Relaxed surfaces of TlCs7Li4Ta4O16 (P1)

Miller indices refer to the conventional cell with roughly a = 12.5 Å, b = 6.2 Å, c = 8.4 Å, alpha = 91.5°, beta = 89.4°, gamma = 90.5°. A slab's termination, or an adsorbate's site, needn't be the most stable one. Unless it was free, the lattice is the bulk crystal's, which may come from another functional.

A (100) slab (7 Cs, 4 Li, 16 O, 4 Ta and 1 Tl atoms), relaxed in r2SCAN with the first 13 atoms held:
32
Lattice="6.2047 0 0 -0.3884 8.4047 0 0 0 27.2573" pbc="T T F"
Ta 5.701 5.514 11.359
O 1.015 4.483 11.591
O 2.622 1.677 11.652
O 4.184 4.555 11.803
Cs 5.808 1.742 12.363
O 5.8 7.04 12.416
Cs 2.607 7.265 12.98
Cs 2.621 3.279 14.349
Tl 5.649 6.248 15.023
O 5.735 2.975 15.377
O 3.833 0.639 15.55
O 1.893 5.988 15.639
O 0.646 0.148 15.853
Cs 5.87 2.989 8.437
Cs 2.55 6.057 8.918
O 2.815 3.071 9.138
O 1.298 0.444 9.191
Li 5.561 7.897 9.433
O 4.356 0.454 9.467
O 5.601 6.004 9.561
Ta 2.773 1.356 9.835
Li 2.654 3.683 11.203
Ta 5.44 1.342 16.167
Li 2.021 8.009 16.18
Ta 2.165 5.602 17.451
Li 5.392 3.765 17.581
O 3.714 4.632 17.744
O 5.339 1.739 17.97
O 0.709 4.711 18.149
O 2.283 7.296 18.183
Cs 2.341 1.948 18.576
Cs 5.266 7.118 18.976

A (100) slab (7 Cs, 4 Li, 16 O, 4 Ta and 1 Tl atoms), relaxed in r2SCAN with the first 16 atoms held:
32
Lattice="6.2047 0 0 -0.3884 8.4047 0 0 0 27.4927" pbc="T T F"
Li 5.861 3.748 11.183
Ta 2.615 5.475 11.281
O 4.161 4.498 11.561
O 5.786 1.688 11.798
O 1.157 4.592 12.008
O 2.752 7.138 12.062
Cs 2.773 1.768 12.406
Cs 5.736 7.177 12.908
Cs 5.901 3.109 14.512
Cs 2.583 6.006 15.132
O 2.849 3.02 15.433
O 1.368 0.385 15.465
O 4.405 0.444 15.84
O 5.612 6.059 15.902
Li 5.623 7.962 16.003
Ta 2.807 1.327 16.167
Cs 2.882 3.103 8.275
Tl -0.002 6.142 8.754
O -0.012 2.905 9.257
O 4.093 0.758 9.514
O 2.294 5.867 9.468
O 0.514 8.341 9.677
Li 2.377 7.897 9.846
Ta 5.801 1.266 10.007
Ta 5.697 5.602 17.705
Li 2.647 3.659 17.828
O 2.625 1.631 17.989
O 1.045 4.631 18.015
O 4.195 4.637 18.195
Cs 5.821 1.82 18.638
O 5.743 7.209 18.612
Cs 2.575 7.069 19.251
